Relaxed structures: In0.1875Al0.75Ga0.0625As0.1875P0.8125/In0.3125Ga0.6875As0.8125P0.1875 on GaAs(001)

Each layer is strained to the substrate's lattice, and an alloy is one quasirandom cell.

Bulk In0.1875Al0.75Ga0.0625As0.1875P0.8125, strained in its (001) plane (12 Al, 3 As, 1 Ga, 3 In and 13 P atoms), relaxed in r2SCAN+rVV10:
32
Lattice="7.9917 0 0 0 7.9917 0 0 0 10.9886" pbc="T T T"
In 0.008 0.037 0.733
Al 3.984 0.003 0.703
Al 0.048 3.951 0.68
Al 3.955 3.991 0.658
As 5.978 3.99 2.045
P 2.114 0.003 2.134
P 5.874 0.004 2.131
P 2.018 3.987 2.051
Al 2.045 2.002 3.41
Al 2.041 5.986 3.401
Al 5.945 6.018 3.443
Al 5.938 1.972 3.451
P 0.008 1.981 4.632
P 0.009 6.011 4.63
P 3.976 1.995 4.829
P 3.978 5.997 4.827
In 0.041 3.998 6.147
Al 3.955 3.992 6.137
Al 3.986 0.006 6.188
In 0.008 7.99 6.195
P 2.103 0.009 7.627
P 5.889 0.012 7.627
P 2.114 3.99 7.607
As 5.881 3.99 7.607
Al 2.048 2.004 8.945
Ga 2.092 5.992 8.913
Al 5.909 6.027 8.95
Al 5.951 1.973 8.987
P 0.016 2.077 10.213
As 0.015 5.913 10.217
P 3.984 1.984 10.347
P 3.988 6.007 10.354

A superlattice of the two layers (19 Al, 24 As, 16 Ga, 13 In and 24 P atoms), relaxed in r2SCAN:
96
Lattice="7.9917 0 0 0 7.9917 0 0 0 34.0017" pbc="T T T"
Al 3.974 0.022 0.736
Al 0.057 4.024 0.706
Al 3.932 3.976 0.69
In 0.001 7.964 0.779
P 2.012 4.018 2.092
As 5.973 4.001 2.053
P 5.863 0.004 2.158
P 2.111 7.982 2.172
Al 2.032 2.008 3.422
Al 5.943 1.981 3.462
Al 2.046 5.994 3.452
Al 5.93 6.02 3.466
P 0.004 1.986 4.65
P 7.99 6.014 4.648
P 3.974 2.001 4.831
P 3.981 6.001 4.862
Al 3.954 3.989 6.148
In 0.004 0.001 6.209
Al 3.986 0.016 6.201
In 0.035 4.002 6.164
P 2.102 0.013 7.636
P 5.885 0.016 7.64
P 2.115 3.991 7.611
As 5.875 3.991 7.616
Al 2.05 2.01 8.948
Ga 2.097 5.991 8.917
Al 5.949 1.977 8.992
Al 5.906 6.027 8.955
P 0.016 2.09 10.202
As 0.016 5.903 10.212
P 3.985 1.987 10.349
P 3.989 6.006 10.361
In 0.012 0.042 11.685
Al 3.985 0.007 11.69
Al 0.046 3.947 11.672
Al 3.959 3.989 11.65
P 2.022 3.977 13.034
As 5.977 3.985 13.044
P 2.1 0.013 13.098
P 5.895 0.008 13.089
Al 2.027 5.993 14.349
Al 2.042 1.994 14.397
Al 5.954 1.952 14.434
Al 5.966 6.037 14.409
P 0.012 1.987 15.635
P 0.024 6.002 15.608
P 3.971 6.073 15.724
P 3.987 1.911 15.786
In 0.029 4.004 17.153
In 3.983 4.017 17.197
In 0.037 7.98 17.175
Ga 3.966 7.961 17.172
As 5.904 7.903 18.651
As 1.994 3.993 18.838
As 6.014 4.087 18.759
As 2.094 7.988 18.756
Ga 2.055 1.981 20.203
In 5.954 1.971 20.217
Ga 2.008 6.007 20.2
Ga 5.987 6.021 20.193
As 0.002 6.008 21.626
As 3.996 5.993 21.62
As 0.114 1.986 21.665
P 3.891 1.996 21.66
Ga 3.958 0.046 22.987
Ga 3.963 3.947 22.992
Ga 0.039 0.003 23.059
Ga 0.039 3.992 23.065
As 5.971 0.09 24.358
As 5.96 3.897 24.39
As 2.042 4.002 24.502
As 2.025 7.984 24.472
Ga 2.055 1.975 25.901
Ga 5.926 1.972 25.886
Ga 2.068 6.014 25.901
In 5.928 6.008 25.897
As 7.983 1.992 27.219
P 3.991 1.893 27.296
As 0.107 5.987 27.3
P 3.886 6.094 27.376
In 3.954 3.98 28.749
Ga 3.95 0.005 28.78
In 0.027 0.017 28.886
In 0.05 3.966 28.889
As 5.863 7.913 30.305
As 2.115 0.036 30.418
As 5.948 4.074 30.368
As 2.06 3.959 30.504
Ga 2.046 6.011 31.817
Ga 5.936 5.998 31.816
Ga 2.091 1.978 31.913
In 5.908 1.988 31.873
As 7.99 5.932 33.168
As 0.09 2.066 33.283
As 3.986 6.008 33.306
P 3.904 1.984 33.414
